Relaxed structures: amorphous H40C30Si20N10 at 2.137 g/cm³

A learned potential made each cell by melting and quenching, and DFT then relaxed it at 0 K.

A cell of the glass, at a fixed density (42 C, 56 H, 14 N and 28 Si atoms), relaxed in r2SCAN+rVV10:
140
Lattice="10.6245 0 0 0 10.6245 0 0 0 10.6245" pbc="T T T"
C 1.487 8.713 0
C 0.888 5.496 0.093
Si 3.217 9.414 0.068
C 7.864 4.83 0.216
C 4.623 8.224 0.323
N 6.848 10.322 0.264
C 1.336 4.256 0.627
C 4.74 5.49 0.676
Si 6.442 8.676 0.68
H 10.069 0.064 0.822
Si 5.102 2.569 0.823
Si 7.893 1.084 0.863
Si 0.983 7.148 0.904
C 3.199 0.056 1.416
C 5.034 4.334 1.432
C 9.731 7.339 1.424
H 5.22 0.41 1.5
C 9.489 0.493 1.632
C 4.312 1.011 1.621
H 1.75 1.936 1.634
Si 7.036 4.164 1.628
Si 3.998 6.907 1.616
H 9.818 4.451 1.654
C 6.791 2.277 1.776
H 10.04 1.403 1.884
C 1.689 4.033 1.919
N 2.295 6.874 2.039
N 7.093 8.11 2.234
Si 9.395 5.666 2.319
H 1.599 9.617 2.295
C 1.816 2.658 2.445
C 2.345 10.393 2.408
H 4.706 4.428 2.471
Si 8.838 8.411 2.636
H 4.311 1.314 2.668
H 9.421 2.935 2.726
C 9.486 10.144 2.789
H 2.748 2.485 2.986
C 7.597 5.267 3.048
Si 1.712 5.488 2.995
H 10.523 9.924 3.09
H 1.02 2.406 3.157
N 4.734 6.858 3.2
H 6.406 9.994 3.298
H 2.357 0.292 3.364
Si 6.455 6.805 3.352
N 0.1 5.849 3.505
Si 6.647 1.873 3.65
H 9.026 10.574 3.672
C 9.392 2.792 3.805
H 4.511 3.15 3.767
H 2.666 8.666 3.82
H 9.798 1.803 4.022
H 3.606 4.594 4.019
C 6.754 0.005 4.119
H 10.069 3.54 4.223
N 9.046 7.827 4.305
C 5.053 2.486 4.435
C 7.999 2.966 4.358
C 7.586 4.449 4.372
C 2.796 5.194 4.452
H 4.373 1.671 4.686
Si 3.741 6.761 4.709
H 6.568 4.503 4.777
Si 10.458 6.91 4.809
C 2.643 8.258 4.832
H 1.924 3.348 5.069
H 8.23 4.954 5.108
N 6.555 7.016 5.136
H 0.72 9.123 5.074
C 7.249 9.982 5.213
C 1.178 8.155 5.31
H 8.013 2.697 5.418
H 5.246 3.048 5.351
Si 7.773 8.168 5.416
C 2.164 4.316 5.531
H 3.147 8.998 5.456
H 10.042 0.31 5.56
H 3.878 0.202 5.769
H 0.152 2.32 5.892
N 10.134 5.908 6.217
H 2.938 4.076 6.277
Si 5.361 6.549 6.388
H 1.168 8.112 6.41
Si 0.664 4.624 6.628
H 10.004 9.505 6.577
C 9.761 10.563 6.551
Si 7.919 0.189 6.72
H 9.358 3 6.688
C 10.45 2.961 6.708
H 7.541 1.604 6.78
C 3.974 0.117 6.854
H 5.461 1.668 6.886
N 8.265 7.848 7.069
H 4.609 9.875 7.054
H 3.844 2.221 7.243
Si 7.021 4.119 7.238
N 5.421 4.903 7.152
H 10.376 0.449 7.283
H 2.979 10.526 7.254
C 4.552 1.396 7.433
H 2.965 7.02 7.372
Si 9.207 6.481 7.537
H 0.103 2.471 7.642
N 5.557 7.63 7.834
N 7.082 10.043 8.073
Si 7.067 8.36 8.193
N 7.944 5.32 8.254
C 1.307 4.778 8.388
C 2.903 6.782 8.444
H 1.442 0.323 8.505
Si 4.484 4.465 8.631
H 9.823 9.214 8.574
H 9.221 1.225 8.695
H 1.297 3.724 8.694
C 2.744 5.261 8.685
H 2.009 7.296 8.807
C 4.853 1.384 8.934
C 10.148 6.638 9.044
Si 4.527 7.263 9.244
Si 6.519 0.486 9.299
H 3.435 9.874 9.308
H 4.009 0.923 9.445
Si 8.221 2.056 9.386
H 6.114 3.074 9.369
C 0.369 5.53 9.392
C 1.099 0.354 9.546
C 5.04 2.792 9.519
Si 8.966 4.233 9.546
H 0.257 1.047 9.586
C 9.851 9.326 9.665
H 2.778 5.175 9.786
Si 7.02 5.896 9.757
C 5.176 5.661 9.899
N 7.412 7.718 9.894
H 9.223 10.191 9.855
C 0.658 9.602 10.009
H 1.9 0.791 10.146
Si 9.269 7.673 10.267
H 1.236 3.376 10.6

A cell of the glass, at a fixed density (42 C, 56 H, 14 N and 28 Si atoms), relaxed in r2SCAN+rVV10:
140
Lattice="10.6245 0 0 0 10.6245 0 0 0 10.6245" pbc="T T T"
C 4.499 9.08 0.132
H 3.022 3.811 0.329
C 6.316 0.878 0.817
H 10.026 1.968 1.081
H 6.393 1.898 1.186
H 4.811 3.19 1.245
H 2.357 0.87 1.253
C 0.232 9.756 1.313
H 0.037 0.2 1.415
H 6.829 0.18 1.485
C 6.396 4.652 1.484
C 1.773 9.439 1.548
H 4.878 7.533 1.642
C 4.884 8.63 1.578
H 7.222 3.949 1.665
H 4.263 4.786 1.748
H 2.218 4.869 1.727
C 8.506 7.456 1.757
H 9.383 3.349 1.925
C 5.059 4.05 1.87
Si 1.154 5.881 1.881
H 5.883 8.971 1.856
C 2.388 0.13 2.076
C 9.873 2.379 2.075
H 1.27 3.086 2.136
H 6.61 5.54 2.091
H 7.524 7.791 2.111
H 8.684 6.484 2.234
H 3.449 0.03 2.326
H 4.208 9 2.349
Si 9.909 8.534 2.434
H 9.165 1.724 2.588
Si 1.494 7.977 2.674
C 0.575 2.566 2.811
H 0.121 5.279 2.756
H 4.512 1.591 2.873
H 5.037 3.697 2.893
H 3.477 5.751 3.306
Si 1.643 1.187 3.51
H 0.429 3.276 3.631
H 3.056 4.11 3.827
H 5.49 6.753 3.837
H 9.412 5.416 3.926
C 4.407 1.729 3.952
H 6.511 1.8 4.111
H 7.207 3.778 4.106
H 0.051 6.909 4.106
C 3.351 5.1 4.172
H 7.843 6.101 4.299
H 4.83 8.945 4.393
H 2.682 10.076 4.379
H 5.96 10.262 4.435
H 7.902 10.576 4.414
H 8.948 1.389 4.51
C 3.097 1.78 4.494
H 8.823 3.27 4.546
H 5.349 4.363 4.489
C 1.574 8.31 4.495
C 9.776 8.746 4.477
C 5.578 1.837 4.671
C 8.606 5.407 4.661
H 8.753 8.445 4.711
C 9.978 10.168 4.735
C 8.031 3.995 4.782
H 2.529 5.505 4.759
H 2.422 7.702 4.809
C 0.656 0.126 4.873
C 8.771 0.387 4.912
C 4.665 5.083 4.943
C 5.267 6.47 4.873
C 0.235 7.681 4.875
H 6.453 8.661 5.031
C 5.635 9.38 4.983
C 1.84 9.723 4.986
H 0.947 3.812 5.275
H 4.549 7.198 5.254
H 6.181 6.585 5.458
C 0.246 6.726 6.083
Si 2.857 2.281 6.234
C 1.106 3.22 6.175
H 2.257 7.089 6.202
Si 0.567 1.403 6.44
Si 9.223 5.988 6.352
H 7.726 8.017 6.388
Si 5.546 1.64 6.493
C 1.497 6.359 6.451
Si 7.702 3.7 6.579
Si 4.634 4.6 6.731
Si 2.652 9.909 6.677
Si 5.033 9.922 6.702
Si 8.321 0.657 6.781
H 6.268 4.712 6.934
C 8.112 7.251 7.05
C 2.129 0.948 7.243
C 7.177 2.115 7.206
C 4.305 2.885 7.213
C 2.088 5.309 7.19
C 1.577 3.993 7.321
H 3.657 6.712 7.286
H 5.582 7.698 7.283
N 9.829 1.225 7.405
N 8.92 4.585 7.395
H 0.573 9.045 7.495
N 7.628 9.998 7.535
H 7.279 6.763 7.555
C 3.472 5.727 7.705
H 8.664 7.807 7.803
C 5.128 8.464 7.918
C 1.585 8.992 7.938
H 4.068 8.193 7.99
H 1.765 7.93 8.065
Si 2.12 0.877 9.061
Si 9.874 1.511 9.126
Si 7.109 2.288 9.083
Si 4.284 2.936 9.099
Si 9.134 4.499 9.141
Si 1.385 3.686 9.154
Si 7.743 10.005 9.201
C 1.614 9.693 9.325
N 8.742 2.813 9.515
N 5.933 3.526 9.5
Si 3.568 5.874 9.542
N 0.864 2.04 9.568
N 0.156 4.884 9.572
Si 5.637 8.054 9.636
N 3.727 1.335 9.695
N 9.358 10.546 9.705
C 6.647 0.7 9.892
C 3.053 4.104 9.901
N 8.042 5.619 9.938
N 5.239 6.334 9.944
N 7.326 8.426 9.921
N 10.116 7.677 9.972
N 2.358 7.021 10.127
Si 10.562 9.412 10.151
Si 6.395 5.056 10.304
Si 0.671 6.411 10.319
Si 4.921 0.28 10.401
Si 8.473 7.263 10.496
Si 2.645 8.755 10.559

A cell of the glass, at a fixed density (42 C, 56 H, 14 N and 28 Si atoms), relaxed in r2SCAN+rVV10:
140
Lattice="10.6245 0 0 0 10.6245 0 0 0 10.6245" pbc="T T T"
H 4.819 2.228 0.03
C 0.49 1.629 0.134
H 5.197 0.133 0.151
H 10.553 3.662 0.214
H 8.094 7.999 0.238
C 5.911 4.095 0.257
C 8.886 4.902 0.401
H 9.821 5.481 0.402
H 6.653 3.434 0.718
N 2.172 9.858 0.736
Si 9.28 1.466 0.782
H 8.148 5.626 0.793
C 2.014 6.86 0.891
H 5.472 4.646 1.1
C 6.15 8.917 1.086
H 1.277 6.127 1.246
H 3 6.486 1.177
Si 1.673 0.781 1.324
H 4.85 7.256 1.33
H 10.101 7.824 1.337
H 7.836 10.49 1.264
H 1.947 3.712 1.444
Si 8.915 3.512 1.712
Si 1.625 8.509 1.672
H 6.755 9.541 1.729
N 10.545 8.632 1.767
C 3.011 1.934 1.9
C 2.848 3.261 1.855
C 5.306 8.041 1.948
C 8.516 0.259 2.018
H 3.609 3.967 2.177
H 3.95 1.536 2.295
H 8.143 7.408 2.39
H 0.823 0.486 2.492
H 7.716 3.691 2.574
H 6.752 5.739 2.839
Si 9.409 9.442 2.778
H 7.121 1.783 2.924
C 7.632 0.851 3.183
Si 6.066 6.966 3.303
C 8.428 7.934 3.321
Si 4.06 8.375 3.313
N 2.33 8.522 3.278
H 6.84 0.119 3.368
H 5.198 10.369 3.417
Si 10.279 3.286 3.636
H 5.104 3.612 3.556
H 1.497 5.331 3.595
H 10.406 7.035 3.835
N 4.457 6.764 3.895
H 10.2 4.697 4.033
H 9.03 5.96 3.976
H 1.176 0.472 4.123
C 9.355 6.995 4.145
N 4.587 9.876 4.059
C 7.231 8.086 4.301
H 6.721 9.051 4.259
C 9.845 10.202 4.403
C 1.984 4.985 4.51
Si 1.804 3.086 4.647
C 4.901 3.907 4.6
H 6.786 4.995 4.679
Si 3.757 5.463 4.741
Si 8.672 0.932 4.769
Si 1.671 8.93 4.815
C 0.627 10.436 4.818
N 9.323 2.523 4.921
H 9.478 9.427 5.076
C 6.166 4.375 5.338
H 6.194 1.847 5.396
Si 3.957 2.484 5.441
Si 4.201 0.1 5.503
H 6.848 3.578 5.64
C 9.089 7.382 5.587
C 7.871 7.934 5.659
N 2.725 9.971 6.044
Si 1.279 5.739 6.058
C 1.243 7.618 6.053
Si 10.17 3.033 6.333
H 9.331 5.288 6.262
Si 1.304 0.462 6.417
N 8.109 0.599 6.388
C 1.237 2.368 6.439
C 3.818 5.936 6.546
H 6.476 6.633 6.597
Si 6.559 1.229 6.697
C 10.24 4.821 6.664
N 5.306 0.084 6.824
Si 5.616 5.492 6.753
C 3.976 7.427 6.848
H 6.416 8.856 6.892
Si 10.278 7.767 6.952
C 7.444 8.519 6.959
Si 2.585 8.404 7.114
N 3.91 2.841 7.233
C 2.588 5.276 7.297
H 4.914 7.738 7.29
N 10.114 9.411 7.468
Si 8.501 9.966 7.531
Si 2.268 3.45 7.637
H 5.115 10.113 7.63
H 9.238 2.549 7.673
H 7.458 7.747 7.74
N 6.648 2.376 7.951
C 0.707 10.092 7.967
N 5.751 4.84 8.292
H 2.43 5.786 8.259
Si 5.187 3.238 8.351
Si 10.177 5.016 8.546
N 1.782 9.168 8.476
H 2.397 1.133 8.567
C 10.25 6.872 8.634
H 6.473 9.178 8.745
H 0.383 0.115 8.78
H 4.115 0.939 8.779
Si 8.095 2.735 8.848
C 0.958 3.692 9.082
H 4.279 6.799 9.225
H 9.35 7.23 9.153
H 0.47 7.328 9.158
C 3.162 0.84 9.289
C 8.111 10.396 9.376
C 8.502 4.516 9.495
Si 6.677 5.34 9.632
C 4.966 7.523 9.651
C 6.855 9.513 9.696
Si 2.896 9.69 9.762
H 8.968 9.869 9.839
H 0.592 0.934 9.927
C 8.167 1.234 9.934
C 4.497 8.84 9.854
C 6.285 7.103 9.958
H 3.129 1.582 10.082
C 0.54 3.027 10.205
C 4.853 3.209 10.186
H 3.854 3.645 10.325
H 7.17 1.426 10.384
H 1.977 6.869 10.423
C 5.547 9.741 10.545
C 7.055 8.233 10.592

A cell of the glass, at a fixed density (42 C, 56 H, 14 N and 28 Si atoms), relaxed in r2SCAN+rVV10:
140
Lattice="10.6245 0 0 0 10.6245 0 0 0 10.6245" pbc="T T T"
H 8.88 7.121 0.023
N 1.072 8.759 0.024
H 7.382 1.243 0.134
N 0.602 3.083 0.105
H 5.791 8.763 0.078
H 8.748 9.325 0.128
C 3.502 2.273 0.27
Si 0.37 10.344 0.311
C 5.375 0.484 0.485
Si 0.192 4.763 0.516
C 6.004 7.851 0.626
Si 6.27 3.168 0.7
C 7.848 4.033 0.67
C 1.653 5.866 0.713
C 6.553 1.36 0.846
Si 4.347 7.04 0.824
C 9.267 9.932 0.876
H 8.7 0.226 1.025
Si 1.893 2.269 1.052
H 9.976 7.329 1.167
C 4.367 5.183 1.26
Si 1.464 7.6 1.286
H 7.326 6.164 1.36
N 1.227 0.638 1.482
C 7.154 5.115 1.544
H 6.629 8.107 1.478
H 3.844 10.018 1.578
H 6.966 1.111 1.833
C 4.747 10.601 1.76
C 5.692 4.538 1.856
N 3.13 7.853 1.868
C 8.37 4.331 2.029
C 9.803 4.879 2.117
Si 2.683 5.088 2.106
C 10.411 7.484 2.164
H 5.455 9.985 2.327
H 4.478 0.849 2.362
N 2 3.476 2.377
Si 9.407 9.031 2.471
H 10.324 4.115 2.703
H 8.153 3.587 2.792
H 5.844 6.803 2.795
H 5.566 4.324 2.917
C 9.985 6.195 2.915
H 8.079 8.615 3.014
Si 1.267 0.028 3.119
H 9.524 0.587 3.226
H 9.008 6.406 3.362
Si 3.148 7.662 3.58
C 10.106 10.355 3.575
H 9.511 2.226 3.701
N 2.607 5.938 3.701
H 0.055 6.008 3.737
N 2.335 1.199 3.804
C 5.895 6.841 3.874
H 6.241 2.272 4.039
Si 1.929 2.88 4
H 6.889 7.221 4.115
H 5.828 5.814 4.224
C 2.181 9.204 4.151
H 10.022 7.719 4.312
H 7.09 3.767 4.453
C 4.792 7.708 4.466
H 5.128 8.747 4.516
H 4.652 10.597 4.496
H 9.256 3.632 4.632
H 7.23 10.341 4.568
Si 3.192 0.041 4.738
C 9.609 2.601 4.724
C 6.709 2.827 4.86
Si 2.94 4.793 4.997
H 9.004 5.515 4.951
C 0.455 2.715 5.178
H 4.409 4.783 5.242
H 4.066 2.216 5.281
C 10.076 8.081 5.325
Si 9.585 9.889 5.293
H 4.59 7.405 5.505
C 7.81 10.604 5.461
H 5.935 3.09 5.574
Si 8.114 1.894 5.679
Si 1.188 8.79 5.681
H 0.472 3.636 5.771
H 6.825 5.67 6.014
C 9.027 5.793 6.002
H 7.505 7.317 6.022
H 5.022 1.191 6.298
C 4.072 1.76 6.283
C 10.085 6.854 6.27
C 2.923 0.757 6.415
C 7.615 6.302 6.422
Si 1.156 1.489 6.493
C 0.253 10.433 6.538
H 9.251 4.88 6.572
N 2.185 5.119 6.551
Si 1.297 6.61 6.819
H 4.949 9.038 6.796
H 4.8 3.634 7.009
Si 7.215 9.989 7.043
C 4.116 2.835 7.34
H 9.813 7.23 7.268
H 6.101 7.872 7.486
C 5.793 8.922 7.469
H 2.781 9.446 7.483
C 3.045 10.499 7.66
Si 2.518 3.78 7.768
N 1.205 2.607 7.901
C 7.673 6.25 7.9
Si 7.91 1.815 8.031
H 4.068 10.508 8.019
H 8.482 8.151 8.094
Si 10.21 10.131 8.245
C 8.342 10.558 8.312
H 5.218 5.43 8.422
H 2.419 0.221 8.485
N 1.35 6.973 8.51
H 5.495 9.162 8.493
C 7.285 5.025 8.574
C 8.402 7.168 8.562
Si 5.191 2.149 8.767
C 5.995 4.776 8.833
H 10.486 5.26 8.78
N 9.088 2.701 8.963
N 2.876 4.637 9.177
Si 0.155 2.294 9.265
Si 0.23 8.056 9.289
H 7.949 10.282 9.297
N 0.279 0.569 9.445
H 3.61 8.158 9.512
Si 8.528 4.211 9.63
Si 2.391 6.18 9.637
C 5.557 3.673 9.684
C 9.876 5.421 9.676
C 9.356 6.887 9.688
N 3.741 7.208 9.843
H 3.666 0.376 9.889
C 4.319 1.181 10.227
Si 3.916 3.956 10.421
H 5.75 10.285 10.494
H 6.546 7.207 10.551

A cell of the glass, at a fixed density (42 C, 56 H, 14 N and 28 Si atoms), relaxed in r2SCAN+rVV10:
140
Lattice="10.6245 0 0 0 10.6245 0 0 0 10.6245" pbc="T T T"
Si 5.878 0.158 0.025
Si 2.218 5.493 0.148
Si 7.435 8.022 0.239
H 3.079 1.526 0.261
Si 6.604 2.352 0.385
C 1.413 7.191 0.371
C 7.209 9.777 0.443
C 2.02 1.701 0.469
C 5.151 3.544 0.496
Si 1.117 0.066 0.648
N 10.048 5.343 0.879
Si 10.23 7.079 0.923
H 4.258 3.229 1.035
H 7.455 5.185 1.155
C 4.142 7.722 1.241
Si 9.514 2.083 1.36
C 10.095 0.298 1.453
H 1.919 2.167 1.452
Si 8.225 0.102 1.573
C 7.775 1.846 1.621
N 1.961 4.642 1.628
H 4.454 6.762 1.674
H 4.753 8.505 1.677
Si 2.358 7.988 1.781
C 7.171 7.241 1.903
H 2.687 4.154 2.133
Si 0.314 4.556 2.138
C 7.257 5.714 2.089
H 6.158 7.55 2.123
C 1.851 9.724 2.088
N 10.256 3.066 2.529
H 6.321 5.329 2.491
C 9.968 7.853 2.617
H 6.098 9.449 2.581
H 4.611 10.296 2.593
H 3.833 2.162 2.703
H 8.043 5.417 2.787
Si 10.563 9.711 2.771
H 6.895 3.189 3.145
N 8.273 9.839 3.126
H 6.053 0.46 3.174
H 4.803 6.975 3.186
Si 8.221 8.106 3.167
C 5.522 10.128 3.187
H 2.388 6.078 3.339
C 2.009 7.104 3.424
C 3.468 1.716 3.637
H 4.59 4.726 3.608
Si 2.698 10.587 3.558
N 10.559 5.179 3.703
Si 0.233 6.857 3.893
H 7.898 10.362 3.909
Si 9.813 3.639 4.123
C 6.969 3.214 4.223
C 4.743 6.805 4.248
H 4.369 1.637 4.267
C 2.4 2.529 4.305
H 2.483 3.611 4.372
C 1.253 0.484 4.534
C 4.681 5.311 4.531
C 5.211 9.625 4.601
C 0.154 10.181 4.616
Si 3.164 7.694 4.697
C 3.664 9.486 4.748
C 1.269 1.859 4.763
H 6.086 2.91 4.788
N 7.679 7.649 4.787
C 8.103 3.511 4.874
H 5.574 4.942 5.036
Si 5.936 7.899 5.092
H 0.428 9.229 5.107
H 9.853 10.517 5.089
H 3.821 5.042 5.157
C 0.048 2.483 5.308
H 5.542 10.391 5.305
H 9.92 1.694 5.426
N 10.382 7.273 5.542
H 1.442 4.652 5.748
H 3.339 9.851 5.734
H 7.753 9.889 5.913
Si 8.702 7.05 6.052
H 7.259 0.922 6.283
H 0.179 2.895 6.3
N 2.575 7.25 6.26
C 8.09 3.405 6.374
H 8.838 2.71 6.737
H 7.121 2.997 6.686
H 4.442 3.968 6.712
C 1.082 4.973 6.727
Si 0.971 6.803 6.707
C 7.556 10.591 6.727
H 5.995 6.361 6.79
C 5.562 7.382 6.844
H 0.085 4.558 6.869
H 8.508 0.104 7.245
Si 8.213 5.08 7.234
H 3.907 1.553 7.272
H 1.546 2.136 7.304
H 5.485 10.228 7.342
H 5.781 4.778 7.542
Si 3.809 7.044 7.456
N 8.38 7.848 7.62
H 1.46 10.554 7.642
C 4.782 4.331 7.687
H 10.521 9.773 7.683
C 6.506 10.058 7.71
Si 6.691 8.205 8.045
Si 2.155 4.353 8.06
C 3.381 1.574 8.234
H 9.197 1.965 8.243
C 2.142 2.472 8.153
H 0.062 0.771 8.309
H 4.94 3.461 8.316
C 3.753 5.309 8.314
N 0.503 7.368 8.271
C 0.563 10.429 8.253
H 3.109 0.547 8.488
H 6.922 2.213 8.484
H 6.612 0.035 8.618
H 3.658 9.188 8.58
N 9.204 5.374 8.707
Si 9.459 7.137 8.757
C 3.396 8.164 8.866
H 4.091 1.904 8.998
C 8.843 2.318 9.209
C 7.508 2.456 9.372
Si 1.599 8.144 9.416
N 1.254 4.502 9.624
N 6.256 7.578 9.633
C 0.825 9.799 9.636
Si 1.167 2.623 9.767
H 6.009 4.892 9.807
C 3.966 5.55 9.918
H 10.451 9.44 9.938
Si 10.051 4.57 9.966
Si 4.554 7.382 10.096
H 4.622 10.174 10.119
C 9.928 2.724 10.161
C 5.086 4.639 10.341
N 9.098 7.649 10.352

A cell of the glass, at a fixed density (42 C, 56 H, 14 N and 28 Si atoms), relaxed in r2SCAN+rVV10:
140
Lattice="10.6245 0 0 0 10.6245 0 0 0 10.6245" pbc="T T T"
N 2.023 0.23 0.225
C 10.506 6.537 0.237
N 4.03 8.958 0.159
Si 0.302 0.33 0.309
Si 1.607 5.776 0.257
C 6.932 9.785 0.262
Si 4.331 7.286 0.508
H 0.913 2.526 0.672
C 7.215 4.642 0.67
H 3.498 3.712 0.798
Si 7.269 8.015 0.776
Si 10.132 8.192 0.897
C 3.008 2.788 1.113
C 6.511 3.299 1.108
N 2.763 6.843 1.128
Si 2.742 9.598 1.058
Si 9.966 4.896 1.168
H 7.603 0.897 1.381
C 1.541 3.026 1.423
C 1.109 4.451 1.407
C 6.96 0.042 1.541
H 8.942 2.137 1.74
H 5.634 3.57 1.7
C 5.744 7.322 1.671
H 5.99 0.45 1.805
H 7.132 2.727 1.802
N 8.676 8.109 1.837
N 0.892 8.704 1.879
C 10.343 0.604 2.044
H 3.546 2.408 1.982
H 5.817 6.3 2.035
H 4.362 4.701 2.329
C 9.354 1.404 2.422
H 1.267 2.541 2.364
H 1.258 4.929 2.386
H 7.372 10.14 2.408
Si 7.59 5.293 2.54
Si 2.205 7.709 2.544
H 5.488 7.912 2.547
H 5.287 9.55 2.783
H 9.272 3.37 2.855
C 9.222 4.452 2.858
C 3.084 9.466 2.869
H 4.465 0.428 3.124
Si 0.361 9.918 3.154
H 2.915 4.636 3.302
H 6.362 4.927 3.257
C 4.443 9.97 3.303
H 8.872 1.345 3.396
H 4.797 2.577 3.371
C 4.003 4.618 3.352
Si 8.606 7.218 3.375
H 2.301 0.733 3.582
H 1.823 6.822 3.639
C 2.077 10.287 3.708
C 10.088 5.014 3.933
H 4.329 5.528 3.86
H 1.263 3.773 4.022
C 4.524 3.374 4.074
C 10.092 6.359 4.078
H 6.255 8.388 4.054
N 9.953 9.394 4.306
H 7.305 3.474 4.428
H 4.596 9.849 4.376
H 3.65 7.098 4.537
C 0.484 4.217 4.649
H 3.746 2.952 4.723
H 7.169 1.132 4.777
H 0.111 6.808 4.833
H 2.2 10.09 4.78
C 8.121 8.004 5.031
H 9.159 2.276 5.089
C 6.638 8.465 5.07
Si 6.028 3.655 5.16
H 3.306 8.692 5.169
C 9.117 9.08 5.247
H 6.574 9.529 5.311
H 2.998 5.279 5.428
C 3.648 7.702 5.441
C 7.326 1.329 5.848
C 8.748 1.957 6.048
C 0.655 4.19 5.99
H 2.908 7.278 6.121
Si 5.357 7.618 6.181
H 7.27 0.356 6.326
H 0.189 1.269 6.291
C 6.199 2.254 6.398
H 8.201 4.079 6.401
C 3.005 4.725 6.359
H 5.265 1.714 6.565
Si 8.189 6.607 6.598
H 1.274 9.161 6.591
C 1.906 4.027 6.724
Si 5.914 5.418 6.681
H 3.494 9.747 6.728
C 9.846 1.073 6.774
Si 9.567 9.852 6.93
C 8.611 3.189 6.969
Si 10.04 4.467 7.332
C 4.139 4.85 7.283
C 0.544 9.03 7.394
H 3.968 0.644 7.496
H 0.386 7.956 7.556
C 3.764 10.208 7.674
H 4.262 3.888 7.808
C 9.535 6.069 7.787
C 5.597 8.499 7.776
H 7.39 10.29 7.818
Si 6.974 3.094 7.878
C 8.201 9.625 8.135
H 2.456 1.556 8.193
Si 7.333 7.995 8.219
Si 9.695 2.139 8.315
N 6.556 4.719 8.288
H 3.054 7.251 8.273
H 0.953 9.45 8.317
C 4.965 9.563 8.298
H 2.891 10.139 8.333
Si 1.768 3.678 8.553
N 0.079 3.469 8.667
Si 3.583 5.929 8.684
N 2.569 2.22 8.952
N 7.104 1.984 9.207
N 2.273 5.081 9.448
C 8.449 1.508 9.613
H 4.967 3.308 9.615
Si 9.159 6.094 9.558
Si 6.443 5.592 9.805
C 7.58 7.083 9.826
Si 8.428 10.225 9.81
H 0.091 1.359 9.881
N 4.794 6.202 9.891
H 8.681 3.612 9.994
Si 5.254 10.005 10.066
Si 5.823 2.318 10.3
Si 3.104 1.545 10.414
N 4.725 0.975 10.452
N 9.95 9.605 10.479
H 8.754 1.983 10.553
C 8.616 4.503 10.584
